Relaxed crystal structures

SrNiGe2 (Cmcm), relaxed in r2SCAN:
{"group": "Cmcm", "cell": {"a": 4.402, "b": 17.166, "c": 4.179}, "sites": [["Sr", "4c", 0, 0.1077, 0.25], ["Ni", "4c", 0, 0.3178, 0.25], ["Ge", "4c", 0, 0.4565, 0.25], ["Ge", "4c", 0, 0.7492, 0.25]]}

BaNiSn2 (Cmcm), relaxed in r2SCAN:
{"group": "Cmcm", "cell": {"a": 4.819, "b": 18.722, "c": 4.653}, "sites": [["Ba", "4c", 0, 0.1088, 0.25], ["Ni", "4c", 0, 0.3151, 0.25], ["Sn", "4c", 0, 0.4526, 0.25], ["Sn", "4c", 0, 0.7482, 0.25]]}

LuMg2Ni (Cmcm), relaxed in r2SCAN:
{"group": "Cmcm", "cell": {"a": 3.568, "b": 24.376, "c": 3.806}, "sites": [["Lu", "4c", 0, 0.0621, 0.25], ["Ni", "4c", 0, 0.4696, 0.25], ["Mg", "4c", 0, 0.3551, 0.25], ["Mg", "4c", 0, 0.2139, 0.25]]}

Li2LuNi (Cmcm), relaxed in r2SCAN:
{"group": "Cmcm", "cell": {"a": 3.578, "b": 23.332, "c": 3.843}, "sites": [["Lu", "4c", 0, 0.0639, 0.25], ["Ni", "4c", 0, 0.4694, 0.25], ["Li", "4c", 0, 0.3512, 0.25], ["Li", "4c", 0, 0.2164, 0.25]]}

Sr2NiGa (Cmcm), relaxed in r2SCAN:
{"group": "Cmcm", "cell": {"a": 4.232, "b": 29.318, "c": 4.283}, "sites": [["Sr", "4c", 0, 0.1686, 0.25], ["Sr", "4c", 0, 0.4387, 0.25], ["Ga", "4c", 0, 0.2866, 0.25], ["Ni", "4c", 0, 0.7496, 0.25]]}

NaBaNiGe (Cmcm), relaxed in r2SCAN:
{"group": "Cmcm", "cell": {"a": 4.14, "b": 29.743, "c": 4.162}, "sites": [["Ba", "4c", 0, 0.158, 0.25], ["Na", "4c", 0, 0.4488, 0.25], ["Ge", "4c", 0, 0.2871, 0.25], ["Ni", "4c", 0, 0.7499, 0.25]]}

NaSrNiGe (Cmcm), relaxed in r2SCAN:
{"group": "Cmcm", "cell": {"a": 4.088, "b": 27.716, "c": 4.112}, "sites": [["Sr", "4c", 0, 0.1588, 0.25], ["Na", "4c", 0, 0.4457, 0.25], ["Ge", "4c", 0, 0.292, 0.25], ["Ni", "4c", 0, 0.7498, 0.25]]}

KBaNiGe (Cmcm), relaxed in r2SCAN:
{"group": "Cmcm", "cell": {"a": 4.187, "b": 35.244, "c": 4.2}, "sites": [["Ba", "4c", 0, 0.1734, 0.25], ["K", "4c", 0, 0.4391, 0.25], ["Ge", "4c", 0, 0.281, 0.25], ["Ni", "4c", 0, 0.75, 0.25]]}

LiBaNiGe (Cmcm), relaxed in r2SCAN:
{"group": "Cmcm", "cell": {"a": 4.086, "b": 26.499, "c": 4.134}, "sites": [["Ba", "4c", 0, 0.1439, 0.25], ["Li", "4c", 0, 0.4598, 0.25], ["Ge", "4c", 0, 0.2928, 0.25], ["Ni", "4c", 0, 0.7497, 0.25]]}

NaBaNiGa (Cmcm), relaxed in r2SCAN:
{"group": "Cmcm", "cell": {"a": 4.068, "b": 30.695, "c": 4.094}, "sites": [["Ba", "4c", 0, 0.1554, 0.25], ["Na", "4c", 0, 0.4493, 0.25], ["Ga", "4c", 0, 0.2893, 0.25], ["Ni", "4c", 0, 0.7498, 0.25]]}

Ba2NiGa (Cmcm), relaxed in r2SCAN:
{"group": "Cmcm", "cell": {"a": 4.275, "b": 33.061, "c": 4.287}, "sites": [["Ba", "4c", 0, 0.1694, 0.25], ["Ba", "4c", 0, 0.4419, 0.25], ["Ga", "4c", 0, 0.281, 0.25], ["Ni", "4c", 0, 0.7501, 0.25]]}

NaRaNiGe (Cmcm), relaxed in r2SCAN:
{"group": "Cmcm", "cell": {"a": 4.19, "b": 30.283, "c": 4.218}, "sites": [["Ra", "4c", 0, 0.1567, 0.25], ["Na", "4c", 0, 0.4503, 0.25], ["Ge", "4c", 0, 0.2852, 0.25], ["Ni", "4c", 0, 0.7498, 0.25]]}

KBaNiGa (Cmcm), relaxed in r2SCAN:
{"group": "Cmcm", "cell": {"a": 4.311, "b": 33.92, "c": 4.329}, "sites": [["Ba", "4c", 0, 0.1735, 0.25], ["K", "4c", 0, 0.4396, 0.25], ["Ga", "4c", 0, 0.2799, 0.25], ["Ni", "4c", 0, 0.7498, 0.25]]}

CsBaNiGa (Cmcm), relaxed in r2SCAN:
{"group": "Cmcm", "cell": {"a": 4.4, "b": 36.653, "c": 4.408}, "sites": [["Ba", "4c", 0, 0.1812, 0.25], ["Cs", "4c", 0, 0.4368, 0.25], ["Ga", "4c", 0, 0.2764, 0.25], ["Ni", "4c", 0, 0.75, 0.25]]}

NaBaNiSn (Cmcm), relaxed in r2SCAN:
{"group": "Cmcm", "cell": {"a": 4.472, "b": 28.268, "c": 4.502}, "sites": [["Ba", "4c", 0, 0.1546, 0.25], ["Na", "4c", 0, 0.4481, 0.25], ["Sn", "4c", 0, 0.2919, 0.25], ["Ni", "4c", 0, 0.7497, 0.25]]}

NaSrNiGa (Cmcm), relaxed in r2SCAN:
{"group": "Cmcm", "cell": {"a": 4.213, "b": 26.323, "c": 4.249}, "sites": [["Sr", "4c", 0, 0.1581, 0.25], ["Na", "4c", 0, 0.447, 0.25], ["Ga", "4c", 0, 0.2909, 0.25], ["Ni", "4c", 0, 0.7497, 0.25]]}

NaBaNiGa (Cmcm), relaxed in PBEsol:
{"group": "Cmcm", "cell": {"a": 4.294, "b": 25.043, "c": 4.344}, "sites": [["Ba", "4c", 0, 0.1516, 0.25], ["Na", "4c", 0, 0.4493, 0.25], ["Ga", "4c", 0, 0.2911, 0.25], ["Ni", "4c", 0, 0.7495, 0.25]]}
